Relaxed structures from a DFT study of an O vacancy near the interface of monoclinic HfO2(001) on amorphous SiO2

They can include metastable forms and reference structures, such as a clean host or a free molecule. Learned potentials proposed many of the starting structures, and made any amorphous part.

A periodic cell (Hf50O177Si39, charge -2), relaxed in r2SCAN:
266
Lattice="11.4649 0 0 0.1224 11.5557 0 0 0 26.6217" pbc="T T T"
O 10.503 1.833 0.106
O 0.539 4.089 0.057
O 2.866 8.653 0.085
O 7.934 8.846 0.119
O 3.457 11.328 0.086
O 1.151 6.744 0.184
O 6.155 4.179 0.287
O 2.772 2.305 0.501
O 9.658 5.303 0.54
O 0.58 9.325 0.511
O 7.455 0.255 0.627
Hf 5.675 11.419 0.72
O 5.432 7.031 0.781
Hf 3.52 6.795 0.988
Hf 9.988 9.033 0.995
Hf 0.781 2.245 1.242
Hf 7.755 4.506 1.243
Hf 9.118 0.805 1.423
Hf 4.736 3.209 1.397
Hf 0.135 5.598 1.602
Hf 2.405 10.112 1.561
O 3.606 4.898 1.735
Hf 6.816 7.996 1.699
O 1.195 0.331 1.772
O 8.312 2.703 1.795
O 5.859 9.744 1.891
O 10.627 7.368 1.995
O 5.478 1.455 2.354
O 10.13 10.704 2.391
O 0.917 3.787 2.549
O 7.749 6.178 2.457
O 3.294 8.377 2.564
O 10.815 1.762 2.746
O 8.613 8.687 2.728
O 6.293 4.033 2.807
O 1.705 6.298 2.794
O 3.866 10.987 2.769
O 3.557 2.873 3.234
O 10.347 5.142 3.246
O 8.152 0.584 3.298
O 1.249 9.758 3.271
O 5.901 7.608 3.511
Hf 0.21 0.024 3.679
Hf 7.143 2.32 3.707
Hf 2.622 4.635 3.714
Hf 9.494 6.994 3.734
Hf 4.841 9.377 3.768
Hf 3.971 1.071 4.054
Hf 1.775 7.954 4.149
Hf 8.665 10.319 4.129
Hf 10.863 3.37 4.187
Hf 6.326 5.7 4.192
O 1.935 0.804 4.405
O 4.322 5.425 4.448
O 8.856 3.065 4.494
O 6.651 10.068 4.453
O 11.23 7.587 4.552
O 5.874 1.337 5.034
O 10.552 10.579 5.048
O 1.323 3.658 5.1
O 8.229 5.955 5.113
O 3.652 8.277 5.157
O 11.155 1.493 5.349
O 4.37 10.754 5.349
O 6.6 3.801 5.361
O 2.064 6.106 5.397
O 8.954 8.417 5.37
O 3.596 2.044 5.908
O 1.362 8.992 5.92
O 10.502 4.383 5.979
O 8.281 11.292 5.958
O 5.956 6.594 6.051
Hf 1.594 1.752 6.316
Hf 6.271 10.985 6.33
Hf 8.471 4.043 6.383
Hf 3.924 6.374 6.388
Hf 10.845 8.65 6.362
Hf 5.333 2.768 6.746
Hf 9.887 0.463 6.764
Hf 0.772 5.095 6.808
Hf 7.697 7.367 6.81
Hf 3.106 9.673 6.771
O 2.137 11.461 7.048
O 8.947 2.238 7.118
O 4.334 4.538 7.094
O 6.708 9.145 7.087
O 11.309 6.884 7.215
O 6.191 1.05 7.668
O 1.648 3.368 7.709
O 10.879 10.287 7.658
O 8.588 5.659 7.765
O 4 7.966 7.762
O 4.767 10.518 7.94
O 0.109 1.302 7.964
O 6.986 3.641 7.956
O 2.44 5.943 8.026
O 9.344 8.212 8.035
O 4.264 2.46 8.534
O 2 9.312 8.514
O 8.871 0.12 8.591
O 11.218 4.777 8.643
O 6.668 7.08 8.652
Hf 1.067 11.126 8.91
Hf 7.88 1.884 9.041
Hf 3.315 4.23 8.98
Hf 5.66 8.823 8.963
Hf 10.22 6.53 9.094
Hf 4.695 0.62 9.304
Hf 0.172 2.929 9.396
Hf 7.118 5.23 9.424
Hf 9.382 9.84 9.396
Hf 2.487 7.562 9.47
O 2.683 0.242 9.686
O 9.649 2.67 9.694
O 7.393 9.541 9.729
O 5.044 5.012 9.771
O 0.517 7.149 9.918
O 6.549 0.719 10.246
O 11.269 10.135 10.235
O 2.072 3.167 10.324
O 8.964 5.464 10.434
O 4.409 7.748 10.388
O 7.141 3.477 10.476
O 5.126 10.209 10.537
O 0.427 1.013 10.58
O 2.78 5.612 10.636
O 9.694 7.956 10.737
O 4.329 1.593 11.069
O 2.105 8.839 11.128
O 8.98 10.911 11.19
O 11.266 3.804 11.284
Hf 2.344 1.207 11.542
Hf 9.109 3.488 11.53
O 6.686 6.138 11.494
Hf 4.706 5.885 11.604
Hf 7.064 10.434 11.645
Hf 0.113 8.254 11.727
Hf 6.261 2.152 11.762
Hf 10.614 0.003 11.896
Hf 3.858 9.446 11.916
Hf 1.543 4.547 12.042
Hf 8.426 6.96 12.319
O 5.033 3.853 12.392
O 7.528 8.706 12.359
O 3.038 11.13 12.373
O 1.448 6.866 12.58
O 11.027 9.841 12.747
O 2.576 2.874 12.9
O 7.237 0.579 12.999
O 9.667 1.614 12.972
O 9.305 4.889 13.048
O 4.004 7.684 13.012
O 7.554 3.058 13.135
O 5.462 10.451 13.133
O 0.733 0.649 13.184
O 10.472 7.027 13.161
O 3.28 5.356 13.27
Si 4.085 3.093 13.486
O 4.769 1.549 13.581
Si 2.714 6.844 13.576
Si 8.22 1.695 13.72
O 0.464 4.748 13.671
Si 10.54 5.511 13.888
Si 5.016 0.03 14.242
O 8.063 6.88 14.34
O 1.615 9.781 14.277
Si 0.86 11.257 14.476
O 4.238 3.586 14.989
O 2.293 7.335 15.07
O 3.928 10.959 15.099
O 10.814 11.02 15.077
O 8.072 1.774 15.365
O 6.032 0.312 15.468
O 10.348 5.314 15.507
Si 1.592 8.723 15.517
O 8.948 9.119 15.453
Si 8.25 7.657 15.708
O 1.541 0.338 15.764
O 11.497 8.586 15.906
Si 10.34 9.738 15.948
Si 6.704 1.539 16.274
Si 2.907 11.008 16.327
O 6.818 7.861 16.42
Si 4.863 3.376 16.456
O 2.426 9.487 16.695
O 9.106 6.956 16.942
O 4.972 4.931 16.969
Si 10.276 5.845 17.017
O 3.633 2.729 17.314
O 0.235 6.481 17.478
O 10.194 10.229 17.469
O 4.629 7.581 17.611
O 3.384 0.133 17.66
O 7.002 0.901 17.763
Si 6.094 8.298 17.768
O 6.272 9.902 17.863
Si 4.28 6.023 17.958
O 2.684 5.899 18.123
O 9.996 4.729 18.216
Si 3.104 1.593 18.31
O 1.528 1.73 18.634
Si 1.248 6.328 18.718
Si 6.963 11.114 18.694
Si 10.04 10.582 19.013
O 6.651 7.723 19.202
O 10.751 0.373 19.329
O 8.441 10.75 19.299
O 4.963 5.687 19.384
O 3.983 1.727 19.65
O 1.314 7.708 19.556
Si 10.71 4.392 19.66
O 0.663 5.178 19.701
Si 0.385 1.47 19.758
O 11.01 2.831 19.917
O 10.728 9.405 19.911
O 5.924 11.344 19.917
Si 6.16 6.479 20.107
O 7.414 5.503 20.345
Si 0.718 8.904 20.448
O 1.816 10.111 20.414
Si 4.799 0.793 20.677
O 9.813 4.847 20.939
O 1.153 0.995 21.13
O 3.642 0.015 21.544
O 5.805 1.744 21.5
Si 2.165 11.239 21.543
Si 8.347 5.019 21.572
O 5.525 6.877 21.557
O 5.228 4.232 21.991
O 0.556 8.463 22.01
O 7.746 3.595 22.135
Si 6.236 3.02 22.37
Si 5.05 5.729 22.602
O 8.315 6.177 22.731
O 1.675 10.614 22.978
O 3.553 5.866 23.125
Si 0.723 9.325 23.376
O 6.055 2.487 23.896
O 6.015 5.816 23.896
O 10.742 9.801 23.899
Si 7.403 6.602 24.028
O 10.135 0.694 24.322
O 7.114 8.166 24.273
O 11.247 2.979 24.423
O 1.702 4.694 24.353
O 8.266 10.415 24.494
O 3.533 1.438 24.587
Si 3.211 5.194 24.577
O 1.319 8.426 24.58
O 10.701 5.495 24.761
Si 9.801 10.757 24.791
Si 4.806 2.442 24.907
O 4.135 3.901 24.914
Si 0.332 4.359 25.074
Si 11.099 1.599 25.21
O 8.147 6.024 25.348
Si 7.265 9.423 25.314
O 1.132 1.04 25.643
O 3.441 6.232 25.729
O 5.934 10.212 25.726
Si 9.698 6.223 25.798
Si 2.759 1.093 25.978
O 10.136 7.739 25.994
Si 1.366 8.232 26.189
O 5.221 1.847 26.371
O 9.978 10.756 26.401

A periodic cell (Hf50O177Si39, charge +2), relaxed in r2SCAN:
266
Lattice="11.4649 0 0 0.1224 11.5557 0 0 0 26.6217" pbc="T T T"
O 10.466 1.839 0.108
O 0.5 4.079 0.051
O 2.885 8.634 0.092
O 7.92 8.843 0.104
O 3.428 11.316 0.085
O 1.173 6.721 0.191
O 6.144 4.152 0.301
O 2.761 2.297 0.506
O 9.602 5.301 0.507
O 0.584 9.302 0.506
O 7.434 0.247 0.632
O 5.475 6.997 0.731
Hf 5.658 11.403 0.701
Hf 3.567 6.772 0.926
Hf 9.991 9.007 0.965
Hf 0.763 2.227 1.219
Hf 7.752 4.477 1.246
Hf 9.112 0.774 1.402
Hf 4.719 3.185 1.382
Hf 2.406 10.09 1.547
Hf 0.128 5.578 1.572
Hf 6.829 7.976 1.673
O 1.188 0.306 1.776
O 8.3 2.674 1.818
O 3.613 4.899 1.752
O 5.854 9.71 1.884
O 10.63 7.344 1.993
O 5.472 1.443 2.362
O 10.131 10.677 2.401
O 0.914 3.764 2.543
O 7.749 6.151 2.472
O 3.294 8.338 2.563
O 10.812 1.738 2.743
O 8.617 8.655 2.717
O 6.29 4.01 2.829
O 1.664 6.258 2.826
O 3.87 10.961 2.761
O 3.539 2.841 3.228
O 10.323 5.101 3.221
O 8.143 0.545 3.293
O 1.255 9.723 3.273
O 5.885 7.56 3.49
Hf 0.341 11.546 3.646
Hf 7.151 2.284 3.686
Hf 2.624 4.608 3.69
Hf 9.5 6.955 3.7
Hf 4.843 9.333 3.735
Hf 3.983 1.043 4.02
Hf 10.868 3.344 4.147
Hf 1.785 7.917 4.119
Hf 8.679 10.285 4.088
Hf 6.325 5.674 4.169
O 1.949 0.768 4.413
O 8.865 3.031 4.507
O 4.33 5.364 4.49
O 6.665 10.012 4.451
O 11.238 7.538 4.562
O 5.874 1.294 5.037
O 10.562 10.53 5.047
O 1.323 3.617 5.109
O 8.233 5.909 5.122
O 3.662 8.224 5.159
O 11.162 1.453 5.334
O 4.379 10.705 5.339
O 6.612 3.761 5.399
O 2.077 6.06 5.431
O 8.96 8.366 5.372
O 3.611 2.038 5.91
O 1.379 8.961 5.921
O 8.296 11.276 5.933
O 10.516 4.372 5.966
O 5.972 6.573 6.058
Hf 1.61 1.723 6.274
Hf 8.498 4.042 6.341
Hf 10.871 8.597 6.326
Hf 6.295 10.945 6.277
Hf 3.948 6.329 6.376
Hf 9.926 0.397 6.689
Hf 5.334 2.728 6.716
Hf 3.13 9.629 6.726
Hf 0.795 5.04 6.785
Hf 7.722 7.321 6.775
O 2.171 11.43 7.05
O 8.985 2.214 7.12
O 6.726 9.095 7.09
O 4.397 4.515 7.175
O 11.35 6.839 7.243
O 10.908 10.258 7.643
O 6.237 1.033 7.66
O 1.686 3.334 7.737
O 8.601 5.634 7.783
O 4.026 7.935 7.77
O 0.128 1.279 7.943
O 4.805 10.508 7.921
O 7.042 3.611 8.016
O 9.378 8.166 8.028
O 2.473 5.892 8.076
O 8.862 0.067 8.521
O 2.037 9.271 8.515
O 4.299 2.401 8.565
O 11.18 4.685 8.634
O 6.676 7.001 8.691
Hf 7.954 1.856 8.886
Hf 5.684 8.777 8.909
Hf 1.124 11.092 8.852
Hf 3.355 4.181 8.996
Hf 10.264 6.49 9.057
Hf 4.744 0.566 9.274
Hf 9.42 9.808 9.316
Hf 0.21 2.872 9.363
Hf 7.126 5.186 9.433
Hf 2.511 7.528 9.444
O 2.754 0.194 9.702
O 7.429 9.495 9.689
O 9.681 2.452 9.849
O 5.128 4.856 9.914
O 0.56 7.071 9.937
O 6.628 0.812 10.243
O 11.301 10.075 10.194
O 2.065 3.131 10.357
O 8.985 5.373 10.425
O 4.445 7.695 10.412
O 0.505 0.955 10.519
O 5.164 10.192 10.487
O 7.381 3.271 10.566
O 2.863 5.554 10.699
O 9.72 7.882 10.747
O 4.367 1.593 11.115
O 2.119 8.818 11.129
O 9.008 10.906 11.111
O 11.301 3.883 11.276
Hf 2.349 1.161 11.518
Hf 7.099 10.392 11.536
Hf 9.278 3.632 11.569
O 6.741 6.098 11.569
Hf 4.744 5.916 11.655
Hf 0.146 8.206 11.717
Hf 6.192 2.163 11.772
Hf 10.807 11.451 11.768
Hf 3.867 9.427 11.87
Hf 1.599 4.553 12.074
Hf 8.47 7.009 12.362
O 7.575 8.725 12.361
O 3.109 11.132 12.422
O 5.068 3.802 12.571
O 1.5 6.831 12.603
O 9.722 1.613 12.678
O 11.039 9.797 12.741
O 7.265 0.579 12.835
O 2.589 2.821 12.924
O 4.016 7.713 13.039
O 5.505 10.385 13.042
O 0.711 0.634 13.107
O 7.662 2.983 13.118
O 9.369 4.901 13.125
O 10.541 7.02 13.179
O 3.321 5.372 13.412
Si 8.354 1.591 13.511
Si 4.072 2.971 13.536
Si 2.734 6.883 13.641
O 4.881 1.498 13.664
O 0.514 4.726 13.725
Si 10.616 5.542 13.958
Si 5.17 11.467 14.161
O 1.596 9.838 14.315
O 8.204 7.033 14.392
Si 0.853 11.313 14.447
O 4.022 3.274 15.138
O 2.277 7.444 15.116
O 4.02 10.962 15.127
O 10.843 11.09 15.143
O 8.473 1.354 15.165
O 6.39 11.498 15.281
O 1.61 0.502 15.622
O 10.399 5.365 15.566
Si 1.597 8.843 15.598
O 8.918 9.314 15.674
Si 8.309 7.763 15.793
Si 7.431 0.579 16.058
O 11.518 8.723 16.09
Si 10.374 9.881 16.128
Si 2.931 11.181 16.277
Si 3.594 4.004 16.424
O 6.826 7.815 16.447
O 4.019 5.494 16.55
O 2.426 9.694 16.734
O 9.215 7.08 16.987
Si 10.34 5.918 17.076
O 3.458 0.521 17.459
O 0.354 6.47 17.489
O 7.338 0.692 17.618
O 2.954 3.168 17.563
O 10.171 10.495 17.612
O 4.564 7.885 17.664
Si 6.133 8.342 17.785
O 6.377 9.931 17.821
Si 4.11 6.373 17.965
O 10.012 4.837 18.278
Si 2.898 1.714 18.389
O 2.692 6.173 18.623
O 1.376 1.446 18.752
O 5.24 5.614 18.822
Si 6.972 11.085 18.765
Si 1.151 6.533 18.893
O 6.676 7.738 19.193
Si 9.956 10.709 19.203
O 1.153 7.997 19.507
O 8.351 10.745 19.505
O 10.514 0.541 19.638
O 3.91 1.927 19.607
O 5.764 11.509 19.705
Si 10.687 4.519 19.751
O 11.134 2.993 19.926
O 0.542 5.442 19.894
Si 6.172 6.379 19.931
Si 0.281 1.524 19.961
O 10.616 9.531 20.069
O 7.389 5.426 20.299
Si 0.639 9.089 20.545
O 1.701 10.32 20.475
Si 4.728 0.941 20.619
O 9.757 4.846 21.014
O 5.269 6.702 21.239
O 1.075 1.14 21.333
O 5.851 1.765 21.4
O 3.591 0.173 21.497
Si 8.286 5.04 21.598
Si 2.12 11.375 21.65
O 5.145 4.159 21.94
O 0.584 8.543 22.06
O 7.692 3.64 22.201
Si 6.203 3.009 22.366
Si 4.942 5.683 22.466
O 8.254 6.274 22.657
O 3.475 5.822 23.061
O 1.714 10.673 23.067
Si 0.757 9.37 23.446
O 5.952 5.891 23.709
O 5.999 2.409 23.854
Si 7.34 6.648 23.966
O 10.773 9.821 23.965
O 10.098 0.702 24.329
O 7.045 8.197 24.253
O 11.213 2.979 24.41
O 1.684 4.672 24.368
Si 3.195 5.172 24.537
O 8.262 10.409 24.495
O 3.484 1.426 24.579
O 1.354 8.416 24.595
O 10.674 5.493 24.741
Si 9.786 10.768 24.81
Si 4.769 2.414 24.888
O 4.141 3.892 24.876
Si 0.3 4.355 25.062
Si 11.063 1.611 25.209
O 8.099 6.034 25.262
Si 7.243 9.431 25.304
O 1.095 1.06 25.676
O 3.458 6.221 25.679
O 5.914 10.22 25.72
Si 9.642 6.211 25.754
Si 2.73 1.085 25.979
O 10.111 7.717 25.991
Si 1.385 8.208 26.195
O 5.191 1.827 26.357
O 9.96 10.765 26.427

A periodic cell (Hf50O177Si39, charge +1, net moment 1 μB), relaxed in r2SCAN:
266
Lattice="11.4649 0 0 0.1224 11.5557 0 0 0 26.6217" pbc="T T T"
O 10.473 1.828 0.106
O 0.497 4.074 0.054
O 2.88 8.635 0.092
O 7.92 8.839 0.107
O 3.433 11.317 0.086
O 1.175 6.716 0.206
O 6.142 4.157 0.299
O 2.763 2.296 0.508
O 9.599 5.295 0.509
O 0.579 9.297 0.51
O 7.435 0.245 0.633
O 5.47 6.999 0.736
Hf 5.658 11.402 0.705
Hf 3.562 6.773 0.935
Hf 9.987 9.004 0.972
Hf 0.765 2.224 1.221
Hf 7.749 4.476 1.246
Hf 9.113 0.771 1.404
Hf 4.72 3.187 1.385
Hf 2.405 10.09 1.549
Hf 0.125 5.574 1.58
Hf 6.826 7.975 1.677
O 1.187 0.303 1.775
O 8.3 2.672 1.811
O 3.61 4.898 1.751
O 5.854 9.711 1.886
O 10.627 7.341 1.996
O 5.47 1.441 2.36
O 10.131 10.675 2.405
O 0.914 3.76 2.545
O 7.747 6.151 2.471
O 3.293 8.338 2.564
O 10.812 1.736 2.743
O 8.616 8.654 2.72
O 6.288 4.009 2.824
O 1.663 6.256 2.831
O 3.868 10.96 2.762
O 3.543 2.844 3.23
O 10.324 5.101 3.226
O 8.144 0.545 3.293
O 1.256 9.724 3.275
O 5.884 7.563 3.492
Hf 7.151 2.285 3.686
Hf 2.623 4.609 3.698
Hf 9.5 6.956 3.708
Hf 4.842 9.336 3.741
Hf 0.341 11.547 3.653
Hf 3.982 1.044 4.024
Hf 1.783 7.918 4.127
Hf 8.679 10.286 4.096
Hf 10.87 3.342 4.154
Hf 6.324 5.675 4.171
O 1.948 0.772 4.41
O 8.866 3.034 4.498
O 4.329 5.371 4.484
O 6.665 10.013 4.451
O 11.237 7.541 4.564
O 5.875 1.297 5.031
O 10.563 10.533 5.05
O 1.326 3.62 5.109
O 8.233 5.912 5.118
O 3.661 8.229 5.159
O 11.163 1.455 5.336
O 4.38 10.71 5.339
O 6.611 3.764 5.386
O 2.078 6.064 5.431
O 8.963 8.37 5.375
O 3.611 2.034 5.911
O 1.379 8.958 5.925
O 8.297 11.275 5.932
O 10.518 4.37 5.966
O 5.972 6.576 6.055
Hf 1.609 1.722 6.283
Hf 8.496 4.043 6.34
Hf 10.87 8.598 6.34
Hf 6.294 10.946 6.284
Hf 3.946 6.337 6.382
Hf 9.927 0.395 6.7
Hf 5.336 2.733 6.714
Hf 3.127 9.633 6.736
Hf 0.796 5.043 6.794
Hf 7.722 7.325 6.783
O 2.163 11.428 7.044
O 8.981 2.211 7.106
O 6.731 9.103 7.093
O 4.393 4.519 7.161
O 11.351 6.841 7.244
O 6.234 1.035 7.649
O 10.91 10.256 7.65
O 1.688 3.333 7.734
O 8.602 5.636 7.77
O 4.027 7.94 7.768
O 0.128 1.277 7.947
O 4.804 10.509 7.92
O 7.04 3.615 7.99
O 9.378 8.168 8.038
O 2.475 5.896 8.073
O 8.862 0.064 8.523
O 2.038 9.28 8.52
O 4.311 2.414 8.562
O 11.19 4.692 8.633
O 6.681 7.009 8.684
Hf 7.949 1.858 8.879
Hf 5.687 8.784 8.922
Hf 1.12 11.097 8.869
Hf 3.361 4.191 8.998
Hf 10.266 6.495 9.074
Hf 4.738 0.573 9.276
Hf 9.421 9.81 9.342
Hf 0.215 2.878 9.371
Hf 7.132 5.188 9.425
Hf 2.514 7.537 9.461
O 2.744 0.226 9.681
O 7.429 9.497 9.709
O 9.685 2.455 9.822
O 5.129 4.868 9.897
O 0.561 7.074 9.946
O 6.626 0.814 10.226
O 11.304 10.091 10.209
O 2.079 3.145 10.35
O 8.989 5.368 10.393
O 4.457 7.704 10.402
O 0.5 0.969 10.54
O 7.377 3.27 10.518
O 5.162 10.203 10.485
O 2.867 5.571 10.696
O 9.728 7.885 10.759
O 4.361 1.583 11.11
O 2.132 8.806 11.131
O 9.013 10.906 11.125
O 11.313 3.873 11.27
Hf 2.349 1.174 11.53
O 6.749 6.101 11.549
Hf 9.269 3.611 11.554
Hf 7.1 10.412 11.562
Hf 4.752 5.916 11.657
Hf 0.148 8.216 11.741
Hf 6.194 2.17 11.761
Hf 10.803 11.477 11.805
Hf 3.884 9.444 11.883
Hf 1.612 4.554 12.073
Hf 8.456 7.007 12.389
O 7.573 8.736 12.387
O 3.038 11.111 12.376
O 5.061 3.82 12.544
O 1.504 6.849 12.625
O 9.694 1.647 12.662
O 7.27 0.634 12.804
O 11.043 9.806 12.754
O 2.607 2.827 12.929
O 7.661 3.042 13.035
O 4.046 7.703 13.016
O 5.487 10.449 13.028
O 9.39 4.908 13.071
O 0.683 0.645 13.158
O 10.532 7.031 13.215
O 3.331 5.379 13.396
Si 8.332 1.663 13.548
Si 4.096 2.982 13.542
Si 2.759 6.891 13.638
O 4.921 1.534 13.661
O 0.527 4.733 13.711
Si 10.616 5.526 13.943
Si 5.311 11.513 14.226
O 1.634 9.848 14.319
O 8.132 6.916 14.392
Si 0.864 11.309 14.492
O 4.04 3.332 15.135
O 2.361 7.46 15.117
O 4.092 11.05 15.14
O 8.418 1.537 15.155
O 10.885 11.034 15.228
O 6.544 11.501 15.239
O 10.364 5.259 15.531
O 1.645 0.512 15.637
Si 1.671 8.853 15.605
O 9.061 9.098 15.59
Si 8.319 7.652 15.793
Si 7.696 0.397 16.107
O 0.152 8.667 16.114
Si 10.411 9.775 16.156
Si 2.991 11.213 16.281
Si 3.613 4.027 16.439
O 6.856 7.832 16.463
O 3.946 5.536 16.589
O 2.509 9.713 16.721
O 9.168 6.911 16.997
Si 10.317 5.779 17.051
O 0.344 6.324 17.429
O 3.46 0.54 17.502
O 7.121 0.856 17.589
O 2.982 3.189 17.579
O 4.574 7.931 17.624
O 10.211 10.228 17.692
Si 6.139 8.399 17.772
O 6.334 9.981 17.796
Si 4.067 6.455 17.974
O 10.017 4.704 18.264
Si 2.891 1.742 18.407
O 1.354 1.515 18.733
O 2.652 6.393 18.667
Si 6.903 11.215 18.673
O 5.166 5.672 18.854
Si 1.065 6.511 18.86
O 6.648 7.779 19.194
Si 9.882 10.694 19.201
O 8.284 10.831 19.423
O 10.493 0.542 19.477
O 0.765 7.95 19.461
O 3.852 1.949 19.665
O 5.713 11.516 19.705
Si 10.68 4.457 19.753
O 0.57 5.341 19.842
Si 0.243 1.484 19.925
Si 6.142 6.426 19.93
O 11.08 2.941 20.048
O 7.354 5.454 20.279
O 10.476 9.648 20.277
O 1.658 10.18 20.461
Si 4.679 0.917 20.623
Si 0.484 9.05 20.576
O 9.738 4.888 20.98
O 1.011 1.016 21.284
O 5.272 6.735 21.268
O 3.539 0.103 21.465
O 5.774 1.739 21.455
Si 8.261 5.046 21.561
Si 2.079 11.272 21.603
O 5.135 4.175 21.94
O 7.673 3.631 22.145
O 0.521 8.462 22.081
Si 6.182 3.01 22.355
Si 4.938 5.696 22.473
O 8.233 6.258 22.65
O 1.69 10.6 23.043
O 3.47 5.829 23.07
Si 0.728 9.315 23.445
O 5.939 5.891 23.728
O 6.016 2.454 23.869
Si 7.334 6.64 23.964
O 10.76 9.79 23.987
O 10.112 0.686 24.328
O 7.052 8.193 24.255
O 11.215 2.973 24.412
O 1.681 4.674 24.375
Si 3.192 5.178 24.544
O 8.257 10.413 24.504
O 3.5 1.43 24.581
O 1.339 8.377 24.602
O 10.672 5.487 24.745
Si 9.784 10.759 24.816
Si 4.779 2.426 24.893
O 4.131 3.897 24.895
Si 0.298 4.35 25.065
Si 11.071 1.601 25.207
O 8.098 6.028 25.26
Si 7.241 9.427 25.306
O 1.106 1.056 25.671
O 3.452 6.228 25.686
O 5.912 10.213 25.725
Si 9.639 6.206 25.756
Si 2.74 1.086 25.977
O 10.109 7.71 25.999
Si 1.381 8.2 26.203
O 5.197 1.831 26.361
O 9.956 10.761 26.433
